Relaxed point defects in CdSe (P63mc)

Each is one defect in a periodic cell, named by the atoms that it adds and removes. Nearby atoms may have rearranged, and its site needn't be the most stable one. Unless it was free, the lattice is the bulk crystal's, which may come from another functional.

Br in place of one Se atom (BrCd24Se23, charge -1), relaxed in r2SCAN:
48
Lattice="8.6824 0 -7.076 -4.3412 7.5192 -7.076 4.3412 7.5192 7.076" pbc="T T T"
Br 5.103 10.466 -10.566
Cd 4.296 5.065 -10.547
Se 2.158 8.735 -8.288
Se 4.315 4.963 -7.894
Se 6.576 8.595 -7.808
Cd 4.272 9.923 -7.294
Cd 0.057 9.895 -7.191
Cd 2.159 6.355 -7.143
Cd 6.583 6.068 -7.023
Cd 6.495 13.772 -6.977
Cd 8.296 2.27 -6.63
Se 4.362 10.07 -4.553
Se 0.168 10.028 -4.49
Cd 6.86 1.539 -4.389
Se 4.27 2.465 -4.379
Se -2.166 6.229 -4.419
Se 2.158 6.279 -4.448
Se 6.502 6.254 -4.354
Se 8.643 10.098 -4.432
Se 6.5 13.852 -4.34
Cd 6.477 8.808 -3.594
Cd 4.321 12.555 -3.574
Cd 0.01 4.999 -3.494
Cd 4.304 4.97 -3.54
Cd 2.309 8.78 -3.545
Cd 2.117 1.291 -3.348
Cd -1.678 8.559 -3.347
Cd 8.743 5.564 -3.182
Se 10.608 8.627 -1.062
Se 4.305 4.954 -0.87
Se 2.145 8.702 -0.889
Se 6.411 8.755 -0.924
Se -0.05 12.509 -0.873
Se 4.312 12.533 -0.893
Se -0.025 4.737 -0.834
Se 2.002 1.327 -0.7
Se 8.568 5.064 -0.617
Cd 2.071 6.141 -0.071
Cd 2.145 13.816 -0.05
Cd 0.003 10.007 -0.001
Cd 4.289 10.026 -0.017
Cd 8.586 9.952 0.043
Cd 6.363 6.317 0.119
Se 2.199 6.346 2.582
Se 4.365 10.046 2.629
Se 6.444 6.316 2.767
Cd 2.155 8.855 3.42
Cd 4.272 4.986 3.546

Br in place of one Se atom (BrCd48Se47, charge +1), relaxed in r2SCAN:
96
Lattice="0 0 14.152 13.0236 7.5192 0 0 15.0384 0" pbc="T T T"
Se 4.358 2.536 2.639
Se 2.201 6.265 2.643
Se 4.344 10.028 2.649
Se 8.67 10.06 2.638
Se 2.156 13.763 2.639
Se 10.829 13.786 2.641
Se 8.686 17.548 2.65
Se 10.875 21.283 2.639
Br 0 2.51 2.652
Se 6.529 6.276 2.654
Se 0.004 10.012 2.655
Se 6.5 13.796 2.654
Cd 2.182 8.782 3.544
Cd 6.502 8.778 3.542
Cd 4.346 12.521 3.544
Cd 6.528 16.297 3.543
Cd 10.847 16.304 3.545
Cd 8.684 20.043 3.542
Cd 4.375 5.034 3.568
Cd 0.002 5.238 3.615
Cd 10.66 8.666 3.604
Cd 0.002 12.498 3.568
Cd 8.656 12.557 3.567
Cd 2.382 16.174 3.616
Se 2.164 1.257 6.223
Se 4.342 5.014 6.213
Se 8.68 5.012 6.195
Se 2.168 8.77 6.197
Se 6.51 8.774 6.195
Se 10.852 8.771 6.218
Se 0 12.531 6.212
Se 4.34 12.534 6.196
Se 8.679 12.533 6.212
Se 13.021 12.527 6.225
Se 6.508 16.293 6.196
Se 10.853 16.292 6.198
Cd 4.356 2.514 7.094
Cd 2.184 6.276 7.093
Cd 6.516 6.271 7.082
Cd 0 10.02 7.082
Cd 4.339 10.026 7.077
Cd 8.664 10.033 7.091
Cd 13.015 10.023 7.107
Cd 2.174 13.769 7.092
Cd 6.505 13.79 7.082
Cd 10.836 13.798 7.094
Cd 8.681 17.544 7.078
Cd 10.848 21.283 7.092
Se 4.343 2.509 9.745
Se 2.171 6.267 9.744
Se 6.514 6.267 9.735
Se 0 10.021 9.736
Se 4.34 10.027 9.732
Se 8.678 10.029 9.743
Se 2.169 13.784 9.743
Se 6.508 13.787 9.735
Se 10.85 13.788 9.745
Se 8.681 17.545 9.733
Se 10.853 21.302 9.743
Se 13.021 10.025 9.762
Cd 4.346 5.018 10.603
Cd 8.678 5.009 10.605
Cd 2.172 8.778 10.606
Cd 6.504 8.771 10.603
Cd 10.835 8.764 10.606
Cd 0 12.523 10.603
Cd 4.343 12.529 10.604
Cd 8.675 12.537 10.603
Cd 13.022 12.548 10.606
Cd 2.183 16.284 10.606
Cd 6.516 16.29 10.605
Cd 10.85 16.298 10.606
Se 0 5.045 13.284
Se 4.349 5.018 13.264
Se 8.674 5.008 13.264
Se 2.169 8.779 13.266
Se 6.502 8.77 13.264
Se 10.822 8.757 13.284
Se 0 12.524 13.265
Se 4.349 12.528 13.264
Se 8.674 12.54 13.264
Se 2.195 16.277 13.284
Se 6.518 16.29 13.265
Se 10.853 16.3 13.266
Cd 13.021 10.027 13.889
Cd 4.369 2.521 14.123
Cd 2.199 6.283 14.129
Cd 6.517 6.271 14.145
Cd 0 10.02 14.146
Cd 4.339 10.026 14.143
Cd 8.649 10.043 14.123
Cd 2.175 13.753 14.124
Cd 6.506 13.791 14.145
Cd 10.827 13.804 14.128
Cd 8.683 17.545 14.144
Cd 10.849 21.271 14.125

Br in place of one Se atom (BrCd24Se23, charge -1), relaxed in HSE06:
48
Lattice="8.6824 0 -7.076 -4.3412 7.5192 -7.076 4.3412 7.5192 7.076" pbc="T T T"
Br 5.108 10.468 -10.577
Cd 4.309 5.062 -10.549
Se 2.155 8.739 -8.274
Se 4.315 4.974 -7.896
Se 6.571 8.612 -7.812
Cd 4.269 9.926 -7.279
Cd 0.053 9.903 -7.18
Cd 2.154 6.354 -7.139
Cd 8.683 10.01 -7.07
Cd 6.574 6.084 -7.017
Cd 6.492 13.769 -6.978
Cd 8.301 2.273 -6.642
Se 0.163 10.024 -4.477
Se 4.366 10.067 -4.54
Cd 6.85 1.529 -4.389
Se 4.269 2.47 -4.385
Se -2.152 6.225 -4.412
Se 2.158 6.278 -4.44
Se 6.503 6.262 -4.352
Se 8.65 10.095 -4.43
Se 6.507 13.838 -4.342
Cd 6.48 8.813 -3.592
Cd 4.325 12.553 -3.574
Cd 0.015 4.984 -3.492
Cd 4.308 4.97 -3.54
Cd 2.305 8.777 -3.546
Cd 2.119 1.281 -3.362
Cd -1.685 8.558 -3.343
Cd 8.746 5.559 -3.196
Se 10.602 8.626 -1.06
Se 4.295 4.958 -0.873
Se 2.142 8.706 -0.891
Se 6.405 8.753 -0.925
Se -0.048 12.508 -0.869
Se 4.308 12.538 -0.894
Se -0.031 4.755 -0.833
Se 2.012 1.32 -0.715
Se 8.576 5.056 -0.64
Cd 2.069 6.146 -0.065
Cd 4.286 10.032 -0.02
Cd 8.581 9.959 0.032
Cd 2.142 13.814 -0.043
Cd 6.364 6.309 0.108
Se 2.206 6.346 2.587
Se 4.359 10.039 2.629
Se 6.446 6.307 2.757
Cd 2.158 8.851 3.428
Cd 4.276 4.984 3.549

Ag in place of one Cd atom (AgCd23Se24, charge +1), loosely relaxed in r2SCAN:
48
Lattice="8.6824 0 -7.076 -4.3412 7.5192 -7.076 4.3412 7.5192 7.076" pbc="T T T"
Cd 6.468 8.725 -10.559
Se 4.322 5.058 -7.957
Se 2.196 8.809 -7.988
Se 6.497 8.753 -7.909
Cd 2.146 6.332 -7.067
Cd 4.387 10.095 -7.099
Cd 6.689 13.669 -7.085
Cd 6.508 6.267 -7.022
Cd 8.721 9.797 -6.944
Cd 0.419 10.308 -6.878
Cd 3.834 2.813 -6.79
Ag 8.717 3.094 -6.668
Se -2.204 6.281 -4.469
Se 2.207 6.279 -4.435
Se 6.523 6.25 -4.379
Se -0.013 9.953 -4.377
Se 4.362 10.052 -4.43
Se 6.556 13.778 -4.436
Se 4.25 2.44 -4.259
Se 8.795 9.95 -4.293
Se 8.689 2.543 -4.217
Cd 6.54 1.235 -3.588
Cd 4.351 5.012 -3.553
Cd -0.008 5.091 -3.597
Cd 6.531 8.777 -3.601
Cd 8.709 12.493 -3.557
Cd 4.369 12.563 -3.58
Cd 2.219 8.768 -3.539
Cd -0.015 12.478 -3.529
Cd 8.695 5.045 -3.443
Se 1.223 1.034 -0.993
Se -0.036 5.182 -0.985
Se 11.818 8.548 -1.017
Se 4.343 5.075 -0.895
Se 2.209 8.722 -0.899
Se 6.49 8.793 -0.926
Se -0.006 12.217 -0.897
Se 4.302 12.668 -0.925
Se 8.721 5.128 -0.799
Cd 4.295 10.123 -0.168
Cd 2.129 6.238 0.013
Cd 6.514 6.324 0.023
Cd 2.004 13.647 -0.033
Se 4.364 10.157 2.479
Se 2.182 6.22 2.656
Se 6.484 6.222 2.657
Cd 2.383 8.727 3.441
Cd 6.31 8.719 3.487

Ag in place of one Cd atom (AgCd23Se24, charge +3), relaxed in r2SCAN:
48
Lattice="8.6824 0 -7.076 -4.3412 7.5192 -7.076 4.3412 7.5192 7.076" pbc="T T T"
Cd 2.147 8.717 -10.563
Se 6.427 8.851 -8.136
Se 4.314 5.009 -7.989
Se 2.219 8.692 -7.966
Cd 0.098 9.986 -7.098
Cd 4.289 10.016 -7.07
Cd 2.113 6.22 -7.045
Cd 6.287 6.479 -7.042
Cd 6.495 13.212 -6.901
Se 7.347 3.176 -6.384
Se 0.049 10.03 -4.46
Se 8.616 10.031 -4.483
Se 4.397 2.516 -4.434
Se 8.615 2.652 -4.431
Se -2.191 6.192 -4.42
Se 2.128 6.237 -4.385
Se 6.442 6.327 -4.433
Se 4.31 10.022 -4.437
Se 6.493 13.774 -4.39
Cd -2.023 8.682 -3.701
Cd -0.018 4.945 -3.615
Cd 6.46 8.799 -3.569
Cd 0.018 12.506 -3.556
Cd 8.659 12.506 -3.557
Cd 4.316 5.033 -3.547
Cd 8.595 5.2 -3.475
Cd 2.182 8.745 -3.528
Cd 4.329 12.487 -3.503
Se 2.476 1.008 -0.992
Se 4.314 4.937 -0.914
Se 8.595 5.008 -0.871
Se 2.112 8.637 -0.853
Se 6.451 8.651 -0.93
Se 4.355 12.425 -0.869
Se 0.012 12.478 -0.917
Se -0.177 5.038 -0.814
Ag 0.648 2.605 -0.723
Cd 4.299 9.936 -0.054
Cd -0.05 9.958 -0.092
Cd 2.206 6.139 0.04
Cd 2.187 13.628 0.018
Cd 6.42 6.195 0.053
Cd 8.154 10.229 0.134
Se 4.44 9.972 2.644
Se 2.159 6.196 2.684
Se 6.52 6.187 2.655
Cd 2.17 8.774 2.819
Cd 6.618 8.657 3.47

Ag in place of one Cd atom (AgCd23Se24, charge +2, atomic moments summing to 0.7 μB), relaxed in r2SCAN:
48
Lattice="8.6824 0 -7.076 -4.3412 7.5192 -7.076 4.3412 7.5192 7.076" pbc="T T T"
Cd 4.364 4.997 -10.596
Cd 6.463 8.768 -10.57
Se 2.215 8.811 -7.98
Se 4.337 5.079 -7.935
Se 6.491 8.777 -7.926
Cd 4.388 10.101 -7.072
Cd 2.155 6.336 -7.049
Cd 6.506 6.312 -7.008
Cd 8.704 9.823 -6.962
Cd 6.653 13.584 -6.981
Cd 0.475 10.342 -6.874
Cd 3.821 2.846 -6.775
Ag 8.627 2.898 -6.808
Se -2.2 6.299 -4.408
Se 2.197 6.298 -4.417
Se 6.522 6.277 -4.371
Se -0.01 9.972 -4.383
Se 4.354 10.067 -4.413
Se 6.555 13.814 -4.381
Se 4.289 2.49 -4.254
Se 8.701 2.582 -4.302
Se 8.755 9.994 -4.31
Cd 6.562 1.281 -3.563
Cd 6.518 8.79 -3.581
Cd 4.363 12.568 -3.564
Cd 0.002 5.126 -3.534
Cd 4.347 5.06 -3.525
Cd 2.211 8.782 -3.525
Cd -0.002 12.48 -3.531
Cd 8.674 5.064 -3.437
Se 1.225 0.894 -1.074
Se 11.898 8.441 -1.132
Se -0.049 5.124 -0.919
Se 4.332 5.101 -0.872
Se 2.191 8.718 -0.88
Se 6.501 8.808 -0.91
Se -0.01 12.252 -0.891
Se 4.319 12.659 -0.915
Se 8.704 5.13 -0.797
Cd 4.298 10.109 -0.172
Cd 6.507 6.345 0.038
Cd 2.122 6.249 0.058
Cd 2.049 13.53 0.074
Se 4.38 10.21 2.481
Se 2.184 6.242 2.704
Se 6.489 6.247 2.678
Cd 2.348 8.796 3.287
Cd 6.357 8.771 3.382
